Relaxed structures from a DFT study of N on O's site in amorphous In-Ga oxide (In:Ga = 1:5)

They can include metastable forms and reference structures, such as a clean host or a free molecule. Learned potentials proposed many of the starting structures, and made any amorphous part.

A periodic cell (Ga60In12NO107, charge +1), relaxed in r2SCAN:
180
Lattice="12.9408 0 0 0 12.9408 0 0 0 12.9408" pbc="T T T"
O 9.607 12.352 0.125
Ga 6.2 5.394 0.218
In 12.203 8.25 0.193
O 8.3 1.762 0.269
O 6.005 8.606 0.27
Ga 10.059 1.22 0.354
Ga 7.844 8.408 0.378
Ga 5.109 10.316 0.422
O 5.755 2.02 0.453
O 2.884 2.261 0.451
O 8.574 10.029 0.649
O 7.586 4.292 0.699
In 2.756 0.221 0.806
O 6.503 11.597 0.832
O 1.123 8.531 0.968
Ga 5.635 0.25 1.127
O 11.696 0.596 1.211
O 0.172 3.409 1.196
O 12.929 6.17 1.153
O 10.454 2.793 1.334
Ga 9.402 4.302 1.262
Ga 1.893 6.828 1.538
O 10.654 8.236 1.522
O 11.826 10.881 1.53
Ga 7.175 2.506 1.575
Ga 1.95 3.376 1.579
O 2.764 5.057 1.625
O 8.097 7.081 1.593
O 1.404 11.905 1.607
In 2.249 10.017 1.881
O 5.65 5.924 2.011
Ga 12.056 2.218 2.169
O 10.38 5.502 2.247
In 9.948 10.119 2.198
O 4.487 10.389 2.247
O 4.232 0.167 2.371
Ga 12.681 12.389 2.382
O 6.967 0.819 2.486
Ga 4.253 4.894 2.698
O 3.078 8.045 2.715
Ga 9.702 7.212 2.834
O 0.555 1.188 2.906
O 8.311 3.225 2.859
Ga 12.19 5.871 2.913
Ga 6.87 7.006 2.93
O 5.277 3.377 3.128
O 2.156 3.239 3.438
O 1.172 6.495 3.411
O 9.671 11.851 3.365
Ga 7.95 12.602 3.543
O 8.948 8.835 3.579
Ga 4.421 9.022 3.572
Ga 4.89 11.895 3.682
O 1.285 9.743 3.782
O 11.169 2.221 3.918
O 6.695 11.322 3.912
O 8.174 6.174 4.045
O 11.286 7.152 3.993
O 6.005 8.18 4.031
Ga 9.365 2.295 4.105
O 12.702 4.536 4.155
O 12.341 11.827 4.17
In 7.059 4.169 4.327
O 3.591 5.398 4.342
Ga 1.83 8.034 4.336
Ga 1.562 1.641 4.401
Ga 1.701 4.873 4.37
Ga 4.695 2.154 4.467
O 4.105 10.523 4.67
O 8.523 0.861 4.906
In 7.532 9.641 4.946
Ga 0.998 11.228 4.872
O 4.763 0.365 4.956
Ga 10.684 11.437 5.027
O 1.975 12.821 4.976
Ga 12.074 3.174 5.226
O 8.966 3.699 5.211
O 3.455 8.22 5.327
Ga 11.845 8.098 5.431
O 6.123 2.72 5.485
O 3.151 2.207 5.568
In 4.58 6.535 5.74
O 6.377 5.555 5.798
O 0.658 7.614 5.827
O 11.39 9.831 5.849
O 8.943 10.957 5.793
O 0.633 2.355 5.874
Ga 8.046 6.373 5.93
Ga 3.306 0.288 6.238
O 1.644 4.904 6.278
O 7.993 8.086 6.446
Ga 3.592 9.95 6.357
O 1.691 10.504 6.373
O 10.682 12.79 6.426
Ga 8.733 12.633 6.516
O 6.877 12.823 6.671
Ga 6.719 1.699 6.812
O 11.178 3.291 6.845
O 6.036 9.862 6.81
Ga 9.341 3.622 6.957
Ga 2.075 3.106 7.069
O 11.079 7.491 7.068
O 3.97 11.726 7.146
O 9.016 5.446 7.231
Ga 0.751 6.277 7.153
Ga 5.751 11.605 7.475
O 4.292 6.545 7.743
O 8.104 2.588 7.751
O 2.632 1.159 7.895
N 11.829 6.493 7.893
Ga 7.203 8.895 7.921
In 10.667 9.547 7.886
O 3.691 3.564 8.006
O 3.127 9.119 7.995
Ga 1.528 10.031 8.11
Ga 10.827 12.839 8.283
O 5.788 1.873 8.373
O 8.604 9.95 8.439
O 8.954 12.844 8.445
Ga 12.065 3.002 8.494
O 0.898 3.451 8.606
Ga 10.241 5.733 8.578
O 12.88 9.315 8.597
Ga 4.519 4.994 8.728
O 1.493 6.796 8.766
O 11.786 1.251 9.037
Ga 3.22 7.492 9.001
Ga 4.113 1.972 9.102
O 6.369 4.784 9.073
O 11.145 11.248 9.078
O 6.284 11.543 9.202
Ga 6.968 3.015 9.31
O 10.657 3.999 9.273
O 6.622 7.86 9.351
O 1.457 11.411 9.353
Ga 8.113 11.511 9.419
Ga 2.222 0.094 9.453
O 10.605 8.368 9.693
In 12.68 7.552 9.759
O 4.025 0.183 9.857
O 9.024 5.969 9.97
Ga 7.174 6.181 9.975
O 3.869 5.936 10.153
In 12.702 10.655 10.394
Ga 1.465 3.149 10.475
O 3.529 8.496 10.546
O 1.238 1.203 10.556
O 3.334 2.874 10.577
O 8.299 2.87 10.586
Ga 12.316 1.176 10.925
O 5.812 2.475 10.852
Ga 10.062 3.266 10.917
Ga 5.311 12.206 10.859
O 12.534 3.145 11.04
Ga 9.757 9.318 11
O 8.576 10.699 10.998
In 5.51 8.44 11.117
O 0.683 8.829 11.253
O 7.095 12.854 11.35
O 10.57 1.604 11.537
Ga 9.944 6.356 11.546
O 11.8 6.621 11.545
O 5.522 10.486 11.495
O 12.397 12.361 11.607
Ga 7.256 1.719 11.722
O 1.603 4.644 11.654
O 6.541 6.471 11.686
Ga 3.226 5.496 11.814
O 9.002 7.873 11.938
Ga 2.383 8.668 12.041
O 11.256 9.922 11.955
Ga 4.408 2.696 12.168
O 10.162 4.643 12.293
In 12.594 4.72 12.537
O 4.409 12.831 12.547
O 4.631 4.531 12.621
Ga 7.969 11.559 12.597
O 2.82 6.996 12.783
O 3.218 10.046 12.937
Ga 11.291 11.626 12.879

A periodic cell (Ga60In12NO107, charge +1), relaxed in HSE06:
180
Lattice="12.9408 0 0 0 12.9408 0 0 0 12.9408" pbc="T T T"
O 9.617 12.361 0.104
O 8.318 1.776 0.239
Ga 6.203 5.387 0.214
In 12.21 8.243 0.188
O 6.024 8.619 0.234
Ga 10.072 1.224 0.345
Ga 7.853 8.413 0.373
Ga 5.103 10.312 0.41
O 5.754 2.015 0.481
O 2.891 2.252 0.479
O 8.603 10.027 0.632
O 7.599 4.298 0.695
In 2.79 0.219 0.838
O 6.51 11.575 0.808
O 1.109 8.526 0.982
Ga 5.662 0.233 1.125
O 11.693 0.602 1.218
O 0.172 3.401 1.2
Ga 9.41 4.314 1.245
O 12.926 6.157 1.153
O 10.439 2.794 1.343
Ga 1.882 6.826 1.541
O 10.674 8.237 1.52
O 11.826 10.897 1.525
Ga 7.206 2.489 1.554
Ga 1.947 3.371 1.593
O 2.759 5.053 1.64
O 8.094 7.099 1.597
O 1.424 11.917 1.623
In 2.246 10.014 1.87
O 5.654 5.91 2.013
Ga 12.047 2.22 2.173
O 10.373 5.511 2.24
In 9.962 10.111 2.187
O 4.475 10.381 2.233
O 4.269 0.149 2.373
O 7.023 0.79 2.444
Ga 12.686 12.391 2.385
Ga 4.244 4.907 2.713
O 3.075 8.043 2.716
Ga 9.701 7.22 2.826
O 0.528 1.187 2.932
O 8.279 3.222 2.867
Ga 12.181 5.881 2.912
Ga 6.87 6.997 2.93
O 5.241 3.393 3.183
O 1.163 6.501 3.41
O 9.677 11.822 3.361
O 2.128 3.239 3.453
Ga 7.966 12.584 3.538
O 8.958 8.841 3.567
Ga 4.423 9.025 3.557
Ga 4.896 11.899 3.698
O 1.314 9.753 3.782
O 11.15 2.253 3.918
O 6.694 11.327 3.917
O 8.163 6.164 4.04
O 11.278 7.157 3.993
O 6.017 8.203 3.994
Ga 9.347 2.299 4.099
O 12.686 4.555 4.162
O 12.343 11.803 4.167
In 7.034 4.155 4.33
O 3.566 5.413 4.349
Ga 1.835 8.037 4.329
Ga 1.534 1.645 4.421
Ga 1.681 4.88 4.372
Ga 4.672 2.176 4.516
O 4.112 10.516 4.665
O 8.537 0.848 4.889
In 7.537 9.636 4.927
Ga 1.002 11.227 4.87
O 4.73 0.379 4.961
Ga 10.68 11.426 5.026
O 1.953 12.831 5
Ga 12.058 3.193 5.226
O 8.931 3.687 5.213
O 3.46 8.217 5.325
Ga 11.834 8.097 5.433
O 6.116 2.719 5.514
O 3.123 2.215 5.591
O 6.355 5.568 5.766
In 4.551 6.523 5.753
O 0.649 7.617 5.815
O 8.924 10.965 5.771
O 0.61 2.373 5.882
Ga 8.031 6.366 5.916
O 11.366 9.821 5.859
Ga 3.291 0.282 6.25
O 1.622 4.914 6.282
Ga 3.586 9.948 6.349
O 7.971 8.077 6.423
O 1.691 10.507 6.375
O 10.677 12.776 6.419
Ga 8.727 12.631 6.503
O 6.874 12.841 6.683
Ga 6.711 1.708 6.847
O 11.161 3.306 6.845
O 6.055 9.869 6.814
Ga 9.324 3.624 6.949
Ga 2.063 3.124 7.071
O 11.095 7.499 7.083
O 3.979 11.717 7.136
O 9.018 5.448 7.217
Ga 0.737 6.294 7.152
Ga 5.758 11.601 7.473
O 4.284 6.532 7.749
O 8.096 2.602 7.764
O 2.643 1.141 7.909
N 11.82 6.514 7.892
Ga 7.217 8.893 7.906
In 10.689 9.548 7.902
O 3.673 3.565 8.022
O 3.123 9.111 7.989
Ga 1.534 10.033 8.112
Ga 10.829 12.834 8.269
O 5.78 1.902 8.4
O 8.624 9.936 8.425
O 8.962 12.824 8.43
Ga 12.06 2.998 8.484
O 0.892 3.436 8.609
Ga 10.245 5.722 8.565
O 12.891 9.318 8.605
Ga 4.514 4.988 8.739
O 1.48 6.809 8.761
O 11.77 1.255 9.03
Ga 3.212 7.483 8.998
Ga 4.096 1.966 9.102
O 6.365 4.799 9.085
O 11.171 11.252 9.065
O 6.301 11.551 9.196
Ga 6.963 3.037 9.327
O 10.677 4.009 9.28
O 6.638 7.869 9.349
O 1.466 11.401 9.361
Ga 8.124 11.49 9.398
Ga 2.232 0.081 9.465
O 10.624 8.387 9.708
In 12.679 7.56 9.76
O 4.031 0.179 9.87
O 9.035 5.982 9.959
Ga 7.184 6.194 9.977
O 3.837 5.917 10.149
In 12.709 10.656 10.394
O 1.233 1.197 10.539
Ga 1.47 3.135 10.476
O 3.545 8.468 10.546
O 3.34 2.849 10.593
O 8.318 2.861 10.568
Ga 12.318 1.176 10.912
O 5.835 2.502 10.884
Ga 10.072 3.272 10.915
Ga 5.317 12.206 10.864
O 12.546 3.141 11.048
Ga 9.771 9.322 11.019
O 8.584 10.697 10.986
In 5.523 8.454 11.099
O 0.69 8.83 11.25
O 7.091 12.853 11.36
O 10.586 1.618 11.538
Ga 9.963 6.36 11.531
O 11.815 6.624 11.545
O 5.492 10.484 11.478
O 12.394 12.362 11.596
Ga 7.278 1.713 11.701
O 1.61 4.624 11.659
O 6.537 6.465 11.68
Ga 3.221 5.49 11.818
O 9.017 7.868 11.939
Ga 2.39 8.657 12.028
O 11.273 9.925 11.959
Ga 4.42 2.697 12.187
O 10.173 4.65 12.282
In 12.615 4.712 12.538
O 4.628 4.534 12.626
Ga 7.983 11.558 12.589
O 4.415 12.818 12.564
O 2.788 6.985 12.779
O 3.212 10.023 12.935
Ga 11.298 11.633 12.875

A periodic cell (Ga60In12O108), relaxed in r2SCAN:
180
Lattice="12.9408 0 0 0 12.9408 0 0 0 12.9408" pbc="T T T"
O 3.273 10.02 0.017
In 12.222 8.221 0.145
O 9.619 12.313 0.091
Ga 6.231 5.321 0.206
Ga 10.085 1.192 0.348
Ga 7.914 8.351 0.324
O 6.062 8.578 0.264
O 8.308 1.661 0.389
O 5.816 2.039 0.493
O 2.899 2.253 0.46
Ga 5.163 10.275 0.454
O 8.559 10.003 0.645
In 2.758 0.217 0.795
O 7.628 4.251 0.781
O 6.511 11.611 0.85
O 1.147 8.52 0.935
Ga 5.641 0.263 1.147
O 0.027 6.16 1.133
O 11.698 0.625 1.207
O 0.178 3.406 1.155
Ga 9.462 4.318 1.201
O 10.481 2.81 1.292
O 11.822 10.862 1.387
Ga 1.934 6.819 1.546
O 10.655 8.229 1.451
O 1.414 11.852 1.51
Ga 1.948 3.372 1.576
O 2.802 5.038 1.625
O 8.14 7.064 1.587
Ga 7.223 2.497 1.693
In 2.277 9.985 1.892
O 5.663 5.877 1.984
Ga 12.065 2.232 2.17
O 10.423 5.497 2.216
In 9.98 10.111 2.152
O 4.536 10.353 2.268
Ga 12.712 12.382 2.252
O 4.221 0.108 2.353
O 6.911 0.811 2.57
Ga 4.29 4.827 2.708
O 3.085 8.037 2.701
O 0.637 1.202 2.799
Ga 9.744 7.202 2.808
Ga 12.234 5.875 2.896
Ga 6.89 6.936 2.904
O 8.369 3.174 2.998
O 5.34 3.334 3.151
O 2.19 3.234 3.426
O 1.206 6.493 3.425
O 9.662 11.805 3.379
Ga 7.959 12.61 3.548
O 9.048 8.84 3.583
Ga 4.427 8.963 3.588
Ga 4.91 11.838 3.674
O 1.265 9.706 3.767
O 11.212 2.225 3.939
O 11.337 7.18 3.929
O 8.221 6.179 4.045
O 6.05 8.168 3.96
O 6.747 11.298 3.959
O 12.39 11.904 4.037
O 12.739 4.516 4.108
Ga 1.584 1.612 4.35
Ga 9.428 2.31 4.292
O 3.621 5.355 4.343
Ga 1.726 4.856 4.371
Ga 1.788 8.023 4.405
Ga 4.761 2.096 4.476
In 7.156 4.12 4.454
O 4.134 10.472 4.675
O 4.773 0.301 4.931
O 8.577 0.796 4.933
In 7.591 9.603 4.886
Ga 0.944 11.174 4.876
Ga 10.778 11.504 4.945
O 1.945 12.786 4.961
Ga 12.124 3.197 5.246
O 3.454 8.166 5.332
Ga 11.745 8.138 5.428
O 3.191 2.164 5.542
O 6.157 2.658 5.526
O 8.988 3.621 5.481
O 11.667 9.993 5.702
O 0.687 2.337 5.825
O 6.405 5.544 5.794
In 4.587 6.48 5.758
Ga 8.067 6.418 5.92
O 0.539 7.555 5.871
O 9.07 10.833 5.911
Ga 3.28 0.283 6.201
O 1.638 4.886 6.277
O 1.749 10.443 6.326
O 7.656 8.105 6.409
Ga 3.712 9.944 6.401
O 10.707 12.795 6.386
Ga 8.76 12.582 6.511
O 10.457 7.843 6.732
O 6.915 12.826 6.69
Ga 6.814 1.726 6.891
O 11.295 3.379 6.853
O 5.827 9.92 6.908
Ga 2.081 3.072 7.067
O 9.081 5.613 7.225
Ga 0.716 6.216 7.203
O 3.931 11.779 7.16
Ga 9.481 3.768 7.307
Ga 5.704 11.706 7.516
In 10.424 9.755 7.57
O 4.372 6.539 7.769
O 2.609 1.173 7.891
O 8.103 2.661 7.87
Ga 7.013 8.916 7.939
O 3.717 3.554 7.986
O 3.166 9.121 8.011
Ga 1.528 9.973 8.051
Ga 10.263 6.678 8.222
Ga 10.874 12.863 8.247
O 12.053 6.078 8.257
O 5.789 1.818 8.4
O 8.992 12.821 8.431
O 8.45 9.935 8.476
Ga 12.065 3.099 8.569
O 0.939 3.428 8.607
O 12.914 9.214 8.584
O 1.586 6.792 8.732
Ga 4.528 4.972 8.755
O 11.131 11.191 8.921
O 11.879 1.227 8.985
Ga 3.282 7.497 9.002
Ga 4.1 1.942 9.091
O 10.421 3.738 9.141
O 6.357 4.743 9.146
O 6.256 11.632 9.233
O 1.409 11.41 9.252
Ga 2.18 0.087 9.432
Ga 6.943 2.97 9.394
O 6.583 7.835 9.385
O 10.549 8.25 9.422
Ga 8.076 11.554 9.444
O 9.074 6.021 9.796
In 12.8 7.466 9.764
O 3.977 0.149 9.855
Ga 7.234 6.155 9.964
O 3.875 5.926 10.171
In 12.681 10.589 10.265
Ga 1.472 3.135 10.454
O 1.236 1.182 10.609
O 3.332 2.864 10.562
O 3.554 8.495 10.563
O 8.202 2.906 10.759
Ga 10.006 3.212 10.847
Ga 9.709 9.228 10.776
Ga 12.301 1.151 10.869
O 5.767 2.34 10.877
O 12.5 3.176 10.92
Ga 5.299 12.226 10.883
O 8.618 10.684 10.969
In 5.521 8.417 11.151
O 0.71 8.804 11.252
Ga 9.965 6.301 11.38
O 7.129 12.836 11.371
O 10.575 1.581 11.522
O 11.811 6.63 11.508
O 5.557 10.495 11.521
O 12.328 12.294 11.484
O 1.605 4.617 11.657
O 6.616 6.417 11.704
Ga 3.241 5.457 11.827
O 9.032 7.84 11.84
O 11.214 9.815 11.761
Ga 7.22 1.696 11.852
Ga 2.404 8.653 12.061
Ga 4.396 2.627 12.171
O 10.171 4.632 12.219
O 4.433 0.008 12.52
In 12.58 4.705 12.501
O 4.657 4.476 12.599
Ga 7.968 11.526 12.585
Ga 11.223 11.497 12.709
O 2.854 6.972 12.785

A periodic cell (Ga60In12NO107, net moment 1 μB), relaxed in r2SCAN:
180
Lattice="12.9408 0 0 0 12.9408 0 0 0 12.9408" pbc="T T T"
O 9.575 12.322 0.047
Ga 6.158 5.373 0.189
In 12.188 8.213 0.156
O 6.033 8.62 0.242
Ga 10.027 1.202 0.355
O 8.273 1.758 0.419
O 5.786 2.042 0.417
O 2.869 2.259 0.373
Ga 5.126 10.316 0.423
Ga 7.858 8.35 0.451
O 8.533 10.013 0.663
In 2.73 0.235 0.784
O 7.559 4.307 0.802
O 1.111 8.496 0.935
O 6.492 11.631 0.853
Ga 5.618 0.285 1.124
O 0.18 3.363 1.087
O 0 6.135 1.089
O 11.666 0.596 1.163
O 10.468 2.79 1.334
Ga 9.397 4.266 1.284
O 10.594 8.235 1.433
O 11.794 10.849 1.358
Ga 1.959 3.394 1.506
Ga 1.921 6.805 1.503
O 1.379 11.848 1.453
O 2.801 5.048 1.592
Ga 7.067 2.6 1.741
O 8.048 7.104 1.768
In 2.244 9.988 1.829
O 5.555 5.99 1.862
Ga 12.074 2.201 2.13
O 10.398 5.515 2.175
In 9.965 10.139 2.161
O 4.44 10.446 2.208
Ga 12.682 12.362 2.229
O 4.193 0.185 2.339
O 6.875 0.871 2.549
Ga 4.326 4.871 2.7
O 3.085 8.051 2.676
O 0.6 1.143 2.771
Ga 12.198 5.879 2.85
Ga 9.711 7.224 2.823
O 5.282 3.274 2.958
O 8.356 3.252 3
Ga 6.747 6.866 3.085
O 2.091 3.205 3.352
O 1.163 6.504 3.369
O 9.645 11.877 3.359
Ga 4.422 9.051 3.524
Ga 7.934 12.674 3.519
O 6.13 8.463 3.737
O 9.18 8.919 3.693
O 1.25 9.721 3.728
Ga 4.879 11.929 3.66
O 11.224 2.184 3.923
O 11.358 7.205 3.896
O 6.708 11.39 3.936
O 12.375 11.854 4.028
O 12.669 4.525 4.091
Ga 9.442 2.307 4.232
O 8.528 6.281 4.191
Ga 1.573 1.614 4.291
Ga 1.638 4.828 4.3
O 3.47 5.278 4.291
Ga 1.808 8.031 4.32
Ga 4.787 2.219 4.423
O 6.034 5.812 4.518
In 7.411 4.323 4.58
O 4.087 10.548 4.631
In 7.554 9.671 4.815
Ga 0.993 11.207 4.826
O 4.831 0.422 4.917
O 8.518 0.868 4.923
Ga 10.749 11.511 4.942
O 1.996 12.807 4.894
Ga 12.099 3.18 5.236
O 3.468 8.199 5.27
Ga 11.796 8.191 5.358
O 3.192 2.225 5.487
O 6.167 2.895 5.499
O 9.148 3.638 5.471
In 4.446 6.416 5.669
O 0.677 2.322 5.781
O 0.563 7.593 5.835
O 11.595 9.987 5.771
Ga 8.884 6.87 5.879
O 9.035 10.878 5.873
Ga 3.312 0.35 6.151
O 1.609 4.88 6.224
O 7.572 8.069 6.31
O 1.731 10.467 6.303
Ga 3.712 9.982 6.361
O 10.677 12.828 6.361
Ga 8.733 12.619 6.498
O 10.4 7.742 6.603
O 6.895 12.875 6.663
Ga 6.783 1.785 6.785
O 11.322 3.372 6.873
O 5.774 9.943 6.872
Ga 2.059 3.084 7.009
Ga 0.733 6.222 7.14
O 3.929 11.827 7.108
Ga 9.509 3.782 7.325
O 9.02 5.632 7.281
Ga 5.695 11.737 7.488
In 10.319 9.722 7.557
O 4.476 6.51 7.676
O 2.589 1.185 7.844
O 8.091 2.682 7.806
O 3.695 3.563 7.92
Ga 6.96 8.887 7.85
O 3.153 9.12 7.949
Ga 1.49 9.938 8.006
N 12.022 6.171 8.235
Ga 10.849 12.835 8.224
O 5.757 1.848 8.305
Ga 10.161 6.578 8.446
O 8.341 9.992 8.357
O 8.973 12.821 8.425
Ga 12.064 3.042 8.58
O 0.925 3.435 8.57
O 1.668 6.779 8.646
O 12.892 9.147 8.581
Ga 4.52 4.946 8.713
Ga 3.35 7.505 8.926
O 11.111 11.158 8.872
O 11.84 1.198 8.985
Ga 4.077 1.938 9.034
O 10.436 3.78 9.145
O 6.348 4.719 9.099
O 1.374 11.388 9.206
O 6.225 11.694 9.211
O 6.584 7.833 9.338
O 10.335 8.298 9.326
Ga 2.152 0.07 9.378
Ga 6.93 2.933 9.351
Ga 8.038 11.549 9.421
O 3.943 0.164 9.825
In 12.923 7.402 9.794
O 9.026 5.967 9.916
Ga 7.172 6.14 9.949
O 3.884 5.939 10.096
In 12.643 10.562 10.228
Ga 1.459 3.129 10.412
O 3.319 2.885 10.496
O 3.594 8.495 10.501
O 1.213 1.173 10.559
O 8.185 2.893 10.721
O 5.752 2.298 10.811
Ga 9.981 3.218 10.849
Ga 9.652 9.188 10.827
Ga 12.28 1.135 10.868
O 12.487 3.164 10.872
O 8.552 10.644 10.941
Ga 5.279 12.263 10.863
In 5.561 8.462 11.124
O 0.718 8.79 11.229
O 12.295 12.272 11.446
O 7.117 12.852 11.374
O 10.564 1.598 11.535
Ga 9.904 6.28 11.517
O 11.749 6.656 11.506
O 5.552 10.531 11.496
O 1.566 4.655 11.569
O 6.556 6.439 11.669
O 11.187 9.798 11.738
Ga 3.221 5.466 11.751
Ga 7.202 1.716 11.865
O 8.979 7.824 11.93
Ga 2.43 8.645 11.988
Ga 4.38 2.638 12.106
O 10.162 4.589 12.252
O 4.631 4.48 12.503
In 12.548 4.687 12.475
O 4.402 12.906 12.515
Ga 7.926 11.515 12.567
O 2.821 6.968 12.722
Ga 11.188 11.508 12.689
O 3.247 10.009 12.896

A periodic cell (Ga60In12NO107, net moment 1 μB), relaxed in HSE06:
180
Lattice="12.9408 0 0 0 12.9408 0 0 0 12.9408" pbc="T T T"
O 9.589 12.324 0.026
In 12.201 8.196 0.145
Ga 6.168 5.368 0.196
O 6.052 8.63 0.208
Ga 10.041 1.202 0.343
O 8.289 1.754 0.399
O 5.796 2.034 0.433
O 2.88 2.249 0.405
Ga 7.868 8.355 0.44
Ga 5.123 10.31 0.411
O 8.559 10.011 0.648
In 2.764 0.23 0.808
O 7.577 4.302 0.797
O 6.5 11.609 0.831
O 1.102 8.488 0.95
Ga 5.643 0.268 1.122
O 0.184 3.362 1.1
O 0.001 6.123 1.087
O 11.662 0.604 1.176
Ga 9.415 4.282 1.246
O 10.46 2.794 1.328
O 11.795 10.867 1.348
O 10.621 8.235 1.428
Ga 1.959 3.388 1.525
Ga 1.919 6.802 1.507
O 1.401 11.864 1.475
O 2.799 5.043 1.612
Ga 7.112 2.575 1.721
O 8.048 7.117 1.762
In 2.241 9.983 1.817
O 5.578 5.965 1.882
Ga 12.063 2.207 2.135
In 9.985 10.13 2.143
O 10.397 5.52 2.166
O 4.436 10.436 2.196
Ga 12.687 12.368 2.231
O 4.227 0.164 2.34
O 6.918 0.846 2.52
Ga 4.324 4.87 2.715
O 3.085 8.053 2.676
O 0.573 1.15 2.799
Ga 12.196 5.885 2.847
Ga 9.712 7.225 2.81
O 8.333 3.241 3.015
O 5.262 3.278 3.002
Ga 6.763 6.863 3.096
O 2.079 3.205 3.371
O 1.164 6.509 3.369
O 9.649 11.844 3.359
Ga 4.425 9.055 3.512
Ga 7.952 12.659 3.517
O 6.13 8.46 3.733
O 9.182 8.921 3.663
O 1.28 9.731 3.726
Ga 4.888 11.931 3.677
O 11.204 2.222 3.924
O 11.351 7.204 3.892
O 6.714 11.39 3.943
O 12.382 11.833 4.025
O 12.669 4.541 4.093
Ga 9.426 2.318 4.247
O 8.515 6.285 4.18
Ga 1.551 1.62 4.31
Ga 1.637 4.836 4.306
O 3.466 5.291 4.302
Ga 1.812 8.037 4.312
Ga 4.768 2.229 4.458
O 6.043 5.823 4.545
In 7.369 4.3 4.569
O 4.101 10.543 4.63
In 7.572 9.664 4.78
Ga 1.007 11.21 4.821
O 4.808 0.429 4.922
O 8.536 0.85 4.912
Ga 10.752 11.503 4.937
O 1.982 12.819 4.91
Ga 12.094 3.2 5.232
O 3.466 8.2 5.267
Ga 11.781 8.181 5.359
O 3.174 2.227 5.511
O 6.155 2.888 5.527
O 9.097 3.637 5.483
In 4.447 6.432 5.663
O 0.66 2.334 5.791
O 0.552 7.592 5.824
O 11.562 9.971 5.767
Ga 8.863 6.865 5.872
O 9.018 10.876 5.864
Ga 3.299 0.351 6.161
O 1.59 4.88 6.228
O 7.57 8.088 6.296
O 1.731 10.471 6.304
Ga 3.716 9.983 6.362
O 10.671 12.811 6.352
Ga 8.725 12.613 6.487
O 10.378 7.742 6.596
O 6.891 12.893 6.678
Ga 6.773 1.796 6.823
O 11.299 3.383 6.859
O 5.75 9.944 6.903
Ga 2.051 3.09 7.017
Ga 0.733 6.237 7.134
O 3.931 11.829 7.103
Ga 9.492 3.794 7.328
O 9.021 5.643 7.279
In 10.288 9.728 7.539
Ga 5.693 11.739 7.493
O 4.464 6.5 7.666
O 8.083 2.694 7.828
Ga 6.952 8.887 7.841
O 2.594 1.179 7.858
O 3.675 3.564 7.947
O 3.149 9.114 7.946
Ga 1.5 9.948 8.01
N 12.024 6.199 8.236
Ga 10.851 12.822 8.209
O 5.748 1.877 8.335
O 8.326 9.995 8.344
Ga 10.159 6.602 8.43
O 8.98 12.802 8.41
Ga 12.052 3.028 8.552
O 0.908 3.42 8.572
O 1.665 6.779 8.643
O 12.921 9.147 8.605
Ga 4.522 4.948 8.709
O 11.125 11.145 8.839
Ga 3.347 7.498 8.918
O 11.823 1.196 8.975
Ga 4.065 1.941 9.051
O 10.444 3.775 9.142
O 6.347 4.734 9.109
O 1.378 11.388 9.212
O 6.23 11.719 9.211
O 6.587 7.838 9.338
O 10.315 8.316 9.309
Ga 2.156 0.067 9.386
Ga 6.925 2.954 9.372
Ga 8.036 11.545 9.409
O 3.942 0.167 9.842
In 12.939 7.405 9.796
O 9.032 5.981 9.907
Ga 7.179 6.15 9.957
O 3.87 5.927 10.088
In 12.642 10.563 10.215
Ga 1.452 3.123 10.411
O 1.203 1.171 10.544
O 3.311 2.867 10.522
O 3.602 8.469 10.5
O 8.195 2.885 10.72
O 5.758 2.325 10.838
Ga 9.989 3.217 10.842
Ga 9.659 9.192 10.825
Ga 12.278 1.135 10.854
O 12.494 3.159 10.894
O 8.554 10.645 10.929
Ga 5.279 12.262 10.87
In 5.564 8.47 11.109
O 0.722 8.781 11.237
O 12.289 12.269 11.426
O 7.108 12.852 11.385
O 10.573 1.603 11.53
Ga 9.923 6.285 11.498
O 11.763 6.658 11.498
O 5.522 10.526 11.479
O 1.569 4.648 11.564
Ga 3.22 5.463 11.746
O 6.56 6.434 11.673
O 11.198 9.799 11.724
Ga 7.205 1.712 11.859
O 8.995 7.822 11.924
Ga 2.435 8.632 11.979
Ga 4.383 2.648 12.128
O 10.172 4.598 12.238
O 4.629 4.489 12.514
In 12.57 4.675 12.478
O 4.41 12.891 12.531
Ga 7.942 11.516 12.561
O 2.803 6.956 12.72
Ga 11.196 11.503 12.674
O 3.242 9.988 12.896
